Relaxed point defects in CuCd2AlS4 (I-42m)

Each is one defect in a periodic cell, named by the atoms that it adds and removes. Nearby atoms may have rearranged, and its site needn't be the most stable one. Unless it was free, the lattice is the bulk crystal's, which may come from another functional.

Cd in place of one Cu atom (Al16Cd33Cu15S64, charge +1), relaxed in r2SCAN:
128
Lattice="11.0965 11.0965 0 -11.0965 11.0965 0 0 11.0965 11.2517" pbc="T T T"
Al -8.269 13.917 0.01
Cu -5.547 16.642 0.012
Al -2.828 19.363 0.012
S 1.425 4.133 1.2
S -1.416 6.963 1.204
S 4.136 6.964 1.208
S -4.128 9.672 1.206
S 1.42 9.676 1.203
S 6.96 9.673 1.201
S -6.954 12.512 1.199
S -1.415 12.51 1.202
S 4.133 12.515 1.196
S -4.128 15.224 1.211
S 1.421 15.224 1.197
S 6.937 15.251 1.2
S 4.157 18.031 1.197
S -1.42 18.053 1.201
S 9.565 12.622 1.339
S 1.526 20.659 1.336
Cd -2.783 5.565 2.797
Cd 2.783 5.569 2.811
Cd -5.539 8.317 2.798
Cd -0.002 8.332 2.8
Cd 5.53 8.322 2.82
Cd -2.774 11.102 2.798
Cd 2.771 11.107 2.79
Cd -5.536 13.884 2.815
Cd -0.001 13.877 2.792
Cd 5.53 13.88 2.802
Cd -2.784 16.634 2.818
Cd 2.776 16.634 2.799
Cd -8.253 11.146 2.865
Cd -11.047 13.945 2.868
Cd -0.054 19.354 2.875
Cd -2.845 22.143 2.875
S 1.34 6.903 4.399
S -1.365 9.737 4.4
S 4.18 9.748 4.402
S -4.198 12.441 4.401
S 1.354 12.456 4.395
S 6.885 12.469 4.414
S -6.916 15.282 4.403
S -1.355 15.282 4.403
S 4.185 15.285 4.409
S 9.71 15.296 4.411
S -4.2 17.998 4.403
S 1.369 17.983 4.414
S 6.898 17.996 4.406
S -1.368 20.828 4.427
S 4.197 20.809 4.411
S 1.349 23.542 4.412
Al -0.007 5.542 5.611
Cu -2.778 8.318 5.603
Cu 2.772 8.317 5.602
Al -5.552 11.085 5.612
Al -0.001 11.095 5.592
Al 5.543 11.094 5.617
Cu -8.323 13.87 5.624
Cu -2.783 13.873 5.604
Cu 2.77 13.869 5.608
Al -5.554 16.638 5.616
Al -0.001 16.637 5.618
Al 5.546 16.639 5.62
Cu -2.788 19.404 5.635
Cu 2.77 19.412 5.629
Al -0.002 22.185 5.639
Cu -2.778 24.96 5.629
S 1.359 9.739 6.812
S -1.355 12.453 6.814
S 4.205 12.47 6.822
S -4.189 15.286 6.828
S 1.377 15.297 6.823
S 6.91 15.284 6.827
S -6.906 18.002 6.827
S -1.348 17.995 6.833
S 4.194 17.998 6.83
S 9.724 17.987 6.818
S -4.193 20.84 6.831
S 1.358 20.828 6.836
S 6.896 20.815 6.817
S -1.359 23.543 6.836
S 4.189 23.535 6.826
S 1.348 26.377 6.825
Cd -2.844 11.153 8.363
Cd -5.567 13.882 8.412
Cd -0.055 13.945 8.368
Cd -8.321 16.637 8.412
Cd 8.321 16.636 8.433
Cd -2.787 16.661 8.423
Cd 2.774 16.666 8.436
Cd -11.051 19.36 8.363
Cd -5.538 19.412 8.42
Cd -0.005 19.421 8.438
Cd 5.532 19.423 8.431
Cd -8.255 22.145 8.368
Cd -2.776 22.192 8.439
Cd 2.767 22.198 8.437
Cd -5.53 24.972 8.434
Cd -0.001 24.967 8.436
S 1.522 12.621 9.9
S 9.566 20.668 9.902
S -1.431 15.232 10.039
S 4.151 15.248 10.028
S 6.937 18.037 10.028
S -4.136 18.06 10.026
S 1.412 18.061 10.037
S -6.965 20.764 10.037
S -1.423 20.771 10.033
S 4.123 20.775 10.03
S -4.135 23.606 10.036
S 1.407 23.604 10.032
S 6.947 23.615 10.029
S -1.422 26.318 10.031
S 4.117 26.317 10.011
S 1.413 29.145 10.029
Cd -0.002 11.097 11.249
Al -2.834 13.917 11.225
Cu -5.561 16.633 11.201
Cu -0.004 16.652 11.245
Al -8.277 19.358 11.222
Al -2.775 19.413 11.242
Al 2.774 19.416 11.247
Cu -5.538 22.184 11.244
Cu -0.005 22.187 11.246
Cu 5.536 22.19 11.243
Al -2.774 24.962 11.248
Al 2.771 24.963 11.231
Cu -0.007 27.729 11.245

One Cu vacancy (Al16Cd32Cu15S64, charge -1), relaxed in r2SCAN:
127
Lattice="11.0965 11.0965 0 -11.0965 11.0965 0 0 11.0965 11.2517" pbc="T T T"
Cu -0.002 5.55 0.007
Al -2.778 8.318 0.012
Al 2.773 8.32 0.004
Cu -5.555 11.089 0.008
Cu -0.008 11.089 0.016
Cu 5.544 11.094 0.014
Al -2.78 13.864 0.004
Al 2.767 13.862 0.019
Al 8.306 13.885 0.043
Cu -5.552 16.641 0.023
Cu -0.01 16.632 0.013
Cu 5.548 16.646 0.004
Al 2.785 19.395 0.042
S 1.437 4.143 1.211
S -1.415 6.97 1.23
S 4.133 6.972 1.225
S -4.126 9.676 1.232
S 1.42 9.674 1.229
S 6.958 9.662 1.216
S -6.953 12.527 1.21
S -1.42 12.512 1.228
S 4.126 12.511 1.236
S 9.66 12.541 1.183
S -4.125 15.221 1.226
S 1.415 15.216 1.238
S 6.94 15.255 1.238
S -1.433 18.046 1.214
S 4.161 18.032 1.237
S 1.446 20.745 1.189
Cd -0.022 2.758 2.758
Cd 2.77 5.551 2.818
Cd -0.005 8.329 2.839
Cd 5.553 8.339 2.826
Cd -8.352 11.081 2.757
Cd -2.778 11.099 2.837
Cd 2.77 11.098 2.84
Cd 8.353 11.127 2.759
Cd -5.559 13.87 2.82
Cd -0.011 13.873 2.841
Cd 5.554 13.877 2.833
Cd 8.324 16.646 2.834
Cd -2.772 16.655 2.824
Cd 2.77 16.657 2.832
Cd 0.018 19.45 2.761
Cd 5.536 19.429 2.836
S 1.352 6.9 4.428
S -1.362 9.742 4.439
S 4.179 9.728 4.436
S 1.34 12.441 4.436
S 6.903 12.429 4.407
S -4.199 12.456 4.429
S -6.91 15.289 4.424
S -1.373 15.284 4.436
S 4.178 15.28 4.431
S 9.753 15.281 4.409
S -4.203 17.995 4.425
S 1.33 18.005 4.41
S 6.9 18.003 4.43
S -1.365 20.832 4.392
S 4.18 20.859 4.411
S 1.35 23.548 4.39
Cu 8.326 13.86 5.61
Al -5.553 16.639 5.64
Al -0.001 16.643 5.635
Al 5.543 16.64 5.632
Cu -2.771 19.423 5.618
Cu 2.764 19.427 5.61
Al -5.55 22.189 5.634
Al -0.002 22.188 5.596
Al 5.542 22.191 5.637
Cu 2.763 24.956 5.625
Al -0.005 27.732 5.636
Al -0.007 11.09 5.674
Cu -2.777 13.861 5.657
Cu 2.763 13.86 5.652
Cu -8.337 19.413 5.655
Cu 8.321 19.418 5.654
S 6.912 15.281 6.832
S -1.357 18.005 6.844
S 4.187 18.007 6.833
S -4.188 20.829 6.841
S 1.357 20.844 6.834
S -1.349 23.542 6.833
S 4.191 23.556 6.848
S 1.364 26.378 6.845
S 1.357 9.733 6.877
S 4.19 12.432 6.855
S -1.359 12.451 6.879
S -4.195 15.288 6.854
S 1.342 15.284 6.854
S -6.907 17.991 6.854
S 9.76 18 6.857
S 6.906 20.853 6.855
Cd 5.542 13.876 8.433
Cd 2.772 16.646 8.435
Cd -2.77 16.651 8.45
Cd 8.319 16.656 8.436
Cd -5.557 19.429 8.447
Cd 0.002 19.432 8.434
Cd 5.55 19.425 8.435
Cd -2.774 22.2 8.435
Cd 2.767 22.203 8.441
Cd -0.004 24.965 8.437
Cd 0.021 13.854 8.502
Cd -8.351 22.222 8.503
Cd 8.337 22.177 8.506
Cd 5.55 24.968 8.457
Cd 2.76 27.747 8.456
Cd -0.026 30.541 8.504
S 4.156 15.257 10.03
S 6.925 18.028 10.031
S -4.136 18.065 10.046
S 1.413 18.068 10.036
S -1.425 20.773 10.044
S 4.12 20.776 10.038
S -4.136 23.606 10.038
S -1.428 26.312 10.035
S 1.437 12.543 10.075
S -1.438 15.239 10.051
S 9.636 20.74 10.069
S -6.966 20.756 10.051
S 1.406 23.606 10.05
S 6.947 23.624 10.06
S 4.117 26.317 10.052
S 1.418 29.14 10.06
Al 2.788 13.884 11.22
Al 8.299 19.395 11.224

Cu in place of one Cd atom (Al16Cd31Cu17S64, charge -1), relaxed in r2SCAN:
128
Lattice="11.0965 11.0965 0 -11.0965 11.0965 0 0 11.0965 11.2517" pbc="T T T"
Cu 5.534 5.544 0.004
Al -2.77 8.309 0.007
Al 2.773 8.311 0.003
Al 8.32 8.324 0.001
Cu 5.56 11.09 0.003
Cu 5.548 16.634 -0.001
Al 2.764 19.42 0.007
Al 2.716 2.783 0.058
Cu 0.03 5.498 0.057
Cu 11.062 11.141 0.053
Al 8.374 13.852 0.055
S -1.419 6.951 1.213
S 4.114 6.953 1.228
S -4.132 9.673 1.21
S 1.418 9.672 1.218
S 6.992 9.688 1.229
S -6.975 12.5 1.212
S -1.417 12.51 1.212
S 4.136 12.513 1.212
S -4.132 15.218 1.215
S 1.422 15.223 1.214
S 6.977 15.231 1.215
S -1.414 18.062 1.214
S 4.135 18.06 1.209
S 1.421 20.782 1.215
S 1.309 4.003 1.319
S 9.788 12.635 1.31
Cd 2.696 5.482 2.771
Cd -0.004 8.301 2.815
Cd 5.549 8.33 2.802
Cd -2.781 11.095 2.812
Cd 2.778 11.096 2.81
Cd 8.405 11.172 2.775
Cd -5.583 13.874 2.81
Cd -0.003 13.875 2.813
Cd 5.573 13.874 2.812
Cu 11.087 13.877 2.815
Cd 8.394 16.571 2.847
Cd -2.78 16.652 2.809
Cd 2.78 16.651 2.814
Cd -0.002 19.447 2.814
Cd 5.547 19.421 2.822
Cd 2.702 22.271 2.848
S 9.859 15.176 4.305
S 1.228 23.65 4.307
S 1.358 6.889 4.407
S -1.362 9.734 4.411
S 4.187 9.735 4.415
S -4.203 12.45 4.404
S 1.351 12.447 4.41
S 6.913 12.445 4.406
S -6.927 15.287 4.409
S -1.365 15.286 4.412
S 4.19 15.281 4.41
S -4.2 17.998 4.412
S 1.349 17.997 4.409
S 6.912 17.975 4.394
S -1.37 20.839 4.411
S 4.174 20.85 4.395
Cu 2.765 8.313 5.622
Al -0.005 11.09 5.626
Al 5.556 11.099 5.614
Cu -2.784 13.865 5.627
Cu 2.775 13.864 5.629
Cu 8.371 13.9 5.565
Al -5.561 16.63 5.612
Al 0 16.639 5.627
Al 5.556 16.637 5.621
Al 11.081 16.583 5.565
Cu -2.773 19.416 5.624
Cu 2.775 19.422 5.623
Cu 8.319 19.401 5.622
Al 0.014 22.24 5.568
Al 5.539 22.185 5.619
Cu 2.72 24.926 5.57
S 1.355 9.737 6.84
S -1.356 12.45 6.842
S 4.201 12.448 6.844
S -4.195 15.286 6.84
S 1.36 15.285 6.842
S 6.918 15.275 6.822
S -6.902 17.994 6.836
S -1.35 17.996 6.844
S 4.196 17.992 6.841
S 9.749 17.969 6.814
S -4.191 20.834 6.836
S 6.908 20.835 6.837
S 1.356 20.857 6.814
S -1.358 23.552 6.829
S 4.186 23.551 6.824
S 1.363 26.371 6.828
Cd 2.764 11.116 8.447
Cd 5.536 13.9 8.448
Cd -2.772 16.637 8.448
Cd 8.321 16.649 8.424
Cd -5.551 19.422 8.435
Cd 0.021 19.434 8.428
Cd 5.549 19.422 8.438
Cd 11.074 19.411 8.426
Cd -2.765 22.206 8.428
Cd 2.771 22.196 8.426
Cd 5.558 24.949 8.445
Cd -0.002 24.97 8.419
Cd 2.757 27.738 8.427
Cd -0.002 13.876 8.455
Cd 2.772 16.649 8.454
Cd 8.32 22.197 8.451
S 1.401 12.508 10.047
S -1.415 15.227 10.045
S -4.138 18.061 10.039
S 6.963 18.057 10.038
S -6.976 20.768 10.035
S -1.426 20.766 10.031
S 4.123 20.772 10.036
S 9.682 20.778 10.049
S -4.139 23.61 10.034
S 1.41 23.606 10.035
S -1.424 26.319 10.032
S 4.124 26.315 10.031
S 1.411 29.159 10.034
S 4.097 15.217 10.062
S 1.404 18.051 10.054
S 6.986 23.613 10.06
Cu -0.005 22.183 11.249
Al -2.778 24.963 11.247
Al 2.773 24.958 11.248
Cu -0.003 27.739 11.248
Cu -5.558 22.192 11.25
